Relaxed structures from a DFT study of a free-standing (101) film of 8 cation layers cut from polar orthorhombic (Pca21) HfO2; polar axis c, with 2 × (OH⁻ added on the positive face and H⁺ added on the negative face) per 36 Å² cell

They can include metastable forms, forms that only their symmetry keeps from distorting, and reference structures, such as a clean host or a free molecule. Many lattices were held, and may come from another functional. Learned potentials proposed many of the starting structures, and made any amorphous part.

A film (4 H, 16 Hf and 34 O atoms), relaxed in r2SCAN+rVV10:
54
Lattice="5.0147 0 0 0 7.2581 0 0 0 30.6" pbc="T T F"
O 0.366 5.812 7.024
H 4.411 5.83 7.007
H 4.084 1.598 7.205
O 1.875 2.173 7.778
O 4.361 1.109 7.986
Hf 1.246 4.053 8.129
O 2.521 5.712 8.073
Hf 1.239 0.153 8.248
O 4.419 3.903 8.774
O 2.598 0.328 9.807
Hf 3.561 2.205 9.771
O 0.263 6.599 9.771
O 2.131 3.841 9.91
Hf 3.505 5.595 9.958
O 0.325 1.97 10.567
O 4.416 4.507 11.417
Hf 1.245 0.371 11.634
O 2.178 5.696 11.601
O 2.677 1.979 11.661
Hf 1.202 3.692 11.918
O 4.443 7.247 12.376
O 0.475 2.326 13.196
Hf 3.629 5.57 13.279
O 2.176 0.053 13.529
O 2.748 3.665 13.456
Hf 3.623 1.687 13.588
O 0.498 4.952 13.697
O 4.553 0.586 15.094
Hf 1.413 3.814 15.199
O 2.868 5.439 15.229
O 2.34 1.854 15.306
Hf 1.423 7.201 15.503
O 4.582 3.299 15.831
O 0.619 5.543 16.365
Hf 3.814 1.773 16.914
O 2.35 3.498 17.144
Hf 3.84 5.102 17.115
O 2.871 7.067 17.134
O 0.664 1.059 17.373
O 4.662 3.708 18.514
Hf 1.605 7.215 18.84
O 2.94 1.641 18.873
O 2.37 5.224 18.894
O 4.843 6.242 18.901
Hf 1.543 3.269 19.076
O 0.703 1.51 20.084
Hf 3.866 5.197 20.275
Hf 3.873 1.57 20.799
O 2.943 3.395 20.755
O 2.985 6.972 20.767
O 0.6 4.366 20.938
H 1.086 4.03 21.695
O 4.249 1.604 22.719
H 3.867 1.591 23.593

A film (4 H, 16 Hf and 34 O atoms), relaxed in r2SCAN+rVV10:
54
Lattice="5.0147 0 0 0 7.2581 0 0 0 28.8" pbc="T T F"
O 0.424 5.858 7.033
H 4.469 5.876 7.02
H 4.142 1.653 7.222
O 1.924 2.222 7.785
O 4.414 1.157 8
Hf 1.301 4.102 8.141
O 2.578 5.759 8.094
Hf 1.296 0.201 8.257
O 4.478 3.955 8.801
O 2.647 0.378 9.823
Hf 3.614 2.249 9.792
O 0.314 6.65 9.779
O 2.19 3.886 9.923
Hf 3.558 5.647 9.985
O 0.384 2.031 10.58
O 4.46 4.564 11.457
Hf 1.285 0.417 11.647
O 2.212 5.736 11.614
O 2.732 2.028 11.685
Hf 1.253 3.739 11.912
O 4.471 0.038 12.36
O 0.52 2.379 13.201
Hf 3.653 5.645 13.316
O 2.202 0.088 13.532
O 2.755 3.719 13.472
Hf 3.664 1.748 13.631
O 0.523 5.051 13.758
O 4.52 0.481 15.04
Hf 1.378 3.783 15.168
O 2.287 1.811 15.327
O 2.841 5.444 15.267
Hf 1.39 7.144 15.483
O 4.522 3.153 15.599
O 0.571 5.493 16.439
Hf 3.789 1.792 16.887
O 2.311 3.503 17.114
Hf 3.758 5.113 17.152
O 2.83 7.053 17.185
O 0.582 0.968 17.342
O 4.658 3.501 18.22
Hf 1.484 7.142 18.814
O 2.853 1.645 18.876
Hf 1.428 3.282 19.007
O 2.395 5.154 18.976
O 4.728 6.14 19.02
O 0.565 1.576 19.999
Hf 3.747 5.33 20.541
Hf 3.742 1.429 20.658
O 2.465 7.03 20.705
O 0.627 4.374 20.798
O 3.115 3.309 21.011
H 0.904 3.881 21.577
H 0.574 6.914 21.78
O 4.618 6.932 21.766
